Relaxed structures: Cmcm CrB(010) on Pm-3m ScPd3(100)

2 cells of CrB(010) on 1 of ScPd3(100), with [10-1] along [010]; the film is strained by −3.3% and −3.5% in the plane and +1.9% along its normal. The learned potential PET-MAD placed the film on the substrate, for up to three pairs of terminations. DFT then relaxed up to 6 Å on each side of the interface, with the rest of the substrate held and the rest of the film rigid, and the same atoms of each slab alone.

The interface (12 B, 12 Cr, 9 Pd and 3 Sc atoms), relaxed in r2SCAN+rVV10:
36
Lattice="3.9657 0 0 0 3.9657 0 0 0 35.84" pbc="T T F"
Sc 0 0 7.047
Pd 1.977 1.98 7.051
Pd 3.964 1.98 8.968
Pd 1.982 3.965 8.968
Pd 1.982 1.984 10.96
Sc 0 3.964 10.982
Pd 1.982 0 12.948
Pd 3.965 1.983 12.948
Sc 3.965 0 14.843
Pd 1.982 1.983 14.947
Pd 1.982 0 16.911
Pd 3.965 1.983 16.911
Cr 3.965 0.001 18.722
Cr 1.982 1.983 18.717
B 1.982 0.001 19.356
B 3.965 1.984 19.356
B 2.971 0.994 20.365
B 0.992 2.973 20.365
Cr 0.989 0.99 21.032
Cr 2.975 2.977 21.032
Cr 2.973 0.992 22.646
Cr 0.99 2.975 22.646
B 0.99 0.992 23.313
B 2.973 2.975 23.313
B 3.964 0.001 24.338
B 1.981 1.984 24.338
Cr 1.982 0.001 24.985
Cr 3.965 1.984 24.985
Cr 3.964 0.002 26.596
Cr 1.981 1.985 26.596
B 1.982 0.001 27.278
B 3.965 1.984 27.278
B 2.975 0.991 28.366
B 0.992 2.974 28.366
Cr 0.991 0.992 28.835
Cr 2.974 2.975 28.835

The strained slab of Cmcm CrB(010) alone (12 B and 12 Cr atoms), relaxed in r2SCAN+rVV10:
24
Lattice="3.9657 0 0 0 3.9657 0 0 0 23.04" pbc="T T F"
Cr 3.962 0.002 6.5
Cr 1.979 1.985 6.5
B 1.979 0.002 6.997
B 3.962 1.985 6.997
B 2.971 0.993 8.045
B 0.988 2.976 8.045
Cr 0.988 0.993 8.736
Cr 2.971 2.976 8.736
Cr 2.971 0.993 10.342
Cr 0.988 2.976 10.342
B 0.988 0.993 11.008
B 2.971 2.976 11.008
B 3.962 0.002 12.033
B 1.979 1.985 12.033
Cr 1.979 0.002 12.68
Cr 3.962 1.985 12.68
Cr 3.962 0.003 14.291
Cr 1.979 1.986 14.291
B 1.979 0.002 14.973
B 3.962 1.985 14.973
B 2.972 0.993 16.061
B 0.989 2.976 16.061
Cr 0.989 0.993 16.53
Cr 2.972 2.976 16.53

The interface (12 B, 12 Cr, 9 Pd and 3 Sc atoms), relaxed in r2SCAN+rVV10:
36
Lattice="3.9657 0 0 0 3.9657 0 0 0 35.84" pbc="T T F"
Pd 1.98 0.001 7.013
Pd 3.964 1.983 7.014
Sc 0 0.001 8.87
Pd 1.982 1.985 8.943
Pd 1.981 0 10.902
Pd 3.965 1.983 10.903
Pd 1.981 1.983 12.842
Sc 3.964 0 12.86
Pd 1.981 0 14.831
Pd 3.963 1.983 14.831
Sc 3.963 0 16.698
Pd 1.98 1.983 16.832
Cr 1.979 0 18.777
Cr 3.962 1.983 18.777
B 3.962 0 19.305
B 1.979 1.983 19.334
B 0.988 0.991 20.364
B 2.971 2.974 20.364
Cr 2.973 0.989 21.044
Cr 0.985 2.977 21.044
Cr 0.992 0.996 22.657
Cr 2.966 2.97 22.657
B 2.971 0.991 23.32
B 0.988 2.974 23.32
B 1.979 0 24.345
B 3.962 1.983 24.345
Cr 3.962 0 24.992
Cr 1.979 1.983 24.992
Cr 1.979 0.001 26.602
Cr 3.962 1.984 26.602
B 3.962 0 27.284
B 1.979 1.983 27.284
B 0.989 0.991 28.372
B 2.972 2.974 28.372
Cr 2.972 0.991 28.841
Cr 0.989 2.974 28.841

The interface (12 B, 12 Cr, 9 Pd and 3 Sc atoms), relaxed in r2SCAN+rVV10:
36
Lattice="3.9657 0 0 0 3.9657 0 0 0 35.84" pbc="T T F"
Pd 1.98 0.001 6.793
Pd 3.964 1.983 6.794
Sc 0 0.001 8.65
Pd 1.982 1.985 8.723
Pd 1.981 0 10.682
Pd 3.965 1.983 10.683
Sc 3.965 0 12.594
Pd 1.983 1.983 12.638
Pd 0 1.983 14.625
Pd 1.983 3.965 14.625
Sc 0 0 16.424
Pd 1.984 1.982 16.7
B 2.944 1.02 18.465
B 1.024 2.941 18.464
Cr 0.98 0.975 19.073
Cr 2.99 2.985 19.073
Cr 2.977 0.988 20.679
Cr 0.993 2.972 20.679
B 0.992 0.987 21.338
B 2.978 2.973 21.338
B 1.985 1.98 22.358
B 0.002 3.963 22.363
Cr 0.002 1.98 23.01
Cr 1.985 3.963 23.01
Cr 1.985 1.98 24.647
Cr 0.002 3.963 24.647
B 0.002 1.979 25.286
B 1.985 3.962 25.286
B 2.977 0.988 26.337
B 0.994 2.971 26.337
Cr 0.994 0.988 26.936
Cr 2.977 2.971 26.936
Cr 2.98 0.991 28.615
Cr 0.997 2.974 28.615
B 0.996 0.99 29.071
B 2.979 2.973 29.071

The strained slab of Cmcm CrB(010) alone (12 B and 12 Cr atoms), relaxed in r2SCAN+rVV10:
24
Lattice="3.9657 0 0 0 3.9657 0 0 0 24" pbc="T T F"
B 2.978 0.985 6.704
B 0.995 2.968 6.704
Cr 0.995 0.985 7.202
Cr 2.978 2.968 7.202
Cr 2.977 0.985 8.857
Cr 0.995 2.968 8.857
B 0.995 0.985 9.502
B 2.977 2.968 9.502
B 1.986 1.977 10.529
B 0.003 3.96 10.529
Cr 0.003 1.977 11.179
Cr 1.986 3.96 11.179
Cr 1.986 1.977 12.815
Cr 0.003 3.96 12.815
B 0.003 1.976 13.454
B 1.986 3.959 13.454
B 2.977 0.985 14.504
B 0.995 2.968 14.504
Cr 0.995 0.985 15.104
Cr 2.977 2.967 15.104
Cr 2.981 0.988 16.783
Cr 0.998 2.971 16.783
B 0.997 0.987 17.238
B 2.98 2.97 17.238
